Relaxed structures: PtSeS on HgI2

In the stack, the two sheets are strained by up to about 3% to share a cell.

The stack (Hg11I22Pt18S18Se18), relaxed in r2SCAN+rVV10:
87
Lattice="9.645 0 0 -3.9928 21.3468 0 0 0 23.6853" pbc="T T F"
I 7.708 0.97 6.985
I 3.84 2.911 6.985
I -0.031 4.852 6.985
I 5.742 6.793 6.985
I 1.872 8.733 6.986
I -1.997 10.673 6.987
I 3.778 12.613 6.988
I -0.091 14.554 6.988
I 5.687 16.495 6.985
I 1.816 18.435 6.985
I -2.057 20.375 6.984
Hg 5.774 1.941 8.796
Hg 1.905 3.885 8.796
Hg 7.679 5.825 8.798
Hg 3.809 7.765 8.799
Hg -0.06 9.702 8.799
Hg 5.714 11.641 8.799
Hg 1.842 13.582 8.799
Hg -2.027 15.527 8.8
Hg 3.749 17.465 8.798
Hg -0.122 19.404 8.797
Hg 5.651 21.344 8.794
I 0.951 1.937 10.594
I 6.722 3.887 10.602
I 2.854 5.826 10.616
I -1.015 7.76 10.618
I 4.757 9.699 10.617
I 0.887 11.641 10.617
I 6.67 13.583 10.613
I 2.804 15.528 10.608
I -1.07 17.472 10.615
I 4.702 19.406 10.619
I 0.832 21.339 10.608
S 4.451 0.967 14.131
S 1.019 2.148 14.145
S 7.23 3.326 14.138
S 3.789 4.514 14.121
S 0.351 5.7 14.118
S 6.559 6.886 14.114
S 3.122 8.076 14.113
S -0.312 9.264 14.121
S 5.901 10.451 14.125
S 2.462 11.636 14.122
S -0.979 12.819 14.124
S 5.223 14.006 14.126
S 1.785 15.188 14.129
S -1.648 16.368 14.127
S 4.563 17.556 14.117
S 1.127 18.75 14.113
S -2.309 19.934 14.116
S 3.897 21.124 14.12
Pt 0.311 0.168 15.334
Pt 6.519 1.354 15.338
Pt 3.082 2.545 15.343
Pt -0.354 3.729 15.342
Pt 5.853 4.914 15.332
Pt 2.415 6.101 15.327
Pt -1.02 7.285 15.326
Pt 5.188 8.472 15.326
Pt 1.751 9.659 15.329
Pt -1.684 10.844 15.334
Pt 4.522 12.029 15.334
Pt 1.084 13.215 15.335
Pt -2.352 14.399 15.335
Pt 3.854 15.587 15.334
Pt 0.418 16.775 15.331
Pt -3.017 17.958 15.327
Pt 3.191 19.145 15.325
Pt -0.247 20.332 15.328
Se 2.375 0.563 16.671
Se 8.583 1.75 16.672
Se 5.147 2.941 16.673
Se 1.71 4.132 16.674
Se 7.914 5.315 16.669
Se 4.478 6.499 16.663
Se 1.043 7.683 16.664
Se 7.25 8.867 16.665
Se 3.814 10.052 16.666
Se 0.38 11.238 16.671
Se 6.586 12.424 16.671
Se 3.148 13.612 16.67
Se -0.288 14.799 16.669
Se 5.918 15.985 16.667
Se 2.481 17.174 16.666
Se -0.955 18.359 16.666
Se 5.253 19.539 16.665
Se 1.817 20.723 16.666
